Relaxed crystal structures

Au2UTe6 (I4/mmm), relaxed in r2SCAN+rVV10:
{"group": "I4/mmm", "cell": {"a": 4.114, "c": 29.109}, "sites": [["Au", "4e", 0, 0, 0.3547], ["U", "2a", 0, 0, 0], ["Te", "4e", 0, 0, 0.1306], ["Te", "4e", 0, 0, 0.2604], ["Te", "4e", 0, 0, 0.4482]]}

Au2UTe6 (C2/m), relaxed in r2SCAN+rVV10:
{"group": "C2/m", "cell": {"a": 40.21, "b": 4.199, "c": 5.992, "beta": 98.95}, "sites": [["Te", "4i", 0.0043, 0, 0.2546], ["Au", "4i", 0.5509, 0, 0.304], ["Te", "4i", 0.5591, 0, 0.8119], ["Te", "4i", 0.0957, 0, 0.3488], ["Au", "4i", 0.106, 0, 0.8636], ["Te", "4i", 0.6637, 0, 0.4113], ["Te", "4i", 0.6586, 0, 0.9005], ["U", "4i", 0.2079, 0, 0.2047], ["Te", "4i", 0.7659, 0, 0.2668]]}

Au2UTe6 (Cmcm), relaxed in r2SCAN+rVV10:
{"group": "Cmcm", "cell": {"a": 4.089, "b": 18.809, "c": 13.432}, "sites": [["Au", "4a", 0, 0, 0], ["Au", "4c", 0, 0.5872, 0.25], ["U", "4c", 0, 0.3614, 0.25], ["Te", "4c", 0, 0.9891, 0.25], ["Te", "4c", 0, 0.1835, 0.25], ["Te", "8f", 0, 0.4058, 1.016], ["Te", "8f", 0, 0.7891, 0.1094]]}

Au2UTe6 (P4/nmm), relaxed in r2SCAN+rVV10:
{"group": "P4/nmm", "origin": 2, "cell": {"a": 4.26, "c": 27.851}, "sites": [["U", "2c", 0.25, 0.25, 0.0783], ["Te", "2c", 0.25, 0.25, 0.9582], ["Te", "4f", 0.75, 0.25, 0.1672], ["Te", "2c", 0.25, 0.25, 0.2968], ["Au", "2c", 0.25, 0.25, 0.3945], ["Te", "2c", 0.25, 0.25, 0.4928], ["Te", "2c", 0.25, 0.25, 0.6054], ["Au", "2c", 0.25, 0.25, 0.7047]]}

Au2UTe6 (C2/m), relaxed in r2SCAN+rVV10:
{"group": "C2/m", "cell": {"a": 20.864, "b": 4.059, "c": 12.882, "beta": 87.03}, "sites": [["U", "4i", 0.0082, 0, 0.1462], ["Te", "4i", 0.4208, 0, 0.0167], ["Te", "4i", 0.5274, 0, 0.3161], ["Te", "4i", 0.856, 0, 0.2175], ["Te", "4i", 0.1684, 0, 0.1353], ["Au", "4i", 0.374, 0, 0.3511], ["Au", "4i", 0.689, 0, 0.2672], ["Te", "4i", 0.2178, 0, 0.3952], ["Te", "4i", 0.1019, 0, 0.5179]]}

Au2UTe6 (P21/m), relaxed in r2SCAN+rVV10:
{"group": "P2_1/m", "cell": {"a": 19.556, "b": 4.198, "c": 12.709, "beta": 92.4}, "sites": [["U", "2e", 0.0878, 0.25, 0.6255], ["U", "2e", 0.0862, 0.25, 0.1348], ["Te", "2e", 0.0295, 0.25, 0.877], ["Te", "2e", 0.0286, 0.25, 0.3775], ["Te", "2e", 0.1909, 0.75, 0.741], ["Te", "2e", 0.192, 0.75, 0.0298], ["Te", "2e", 0.1741, 0.75, 0.2663], ["Te", "2e", 0.1753, 0.75, 0.4994], ["Au", "2e", 0.1786, 0.25, 0.8847], ["Te", "2e", 0.3508, 0.25, 0.927], ["Au", "2e", 0.3475, 0.75, 0.07], ["Te", "2e", 0.354, 0.25, 0.2106], ["Te", "2e", 0.3391, 0.75, 0.4427], ["Au", "2e", 0.3546, 0.25, 0.5809], ["Te", "2e", 0.3708, 0.75, 0.7186], ["Au", "2e", 0.4911, 0.25, 0.2511], ["Te", "2e", 0.5042, 0.75, 0.0947], ["Te", "2e", 0.4825, 0.75, 0.4045]]}
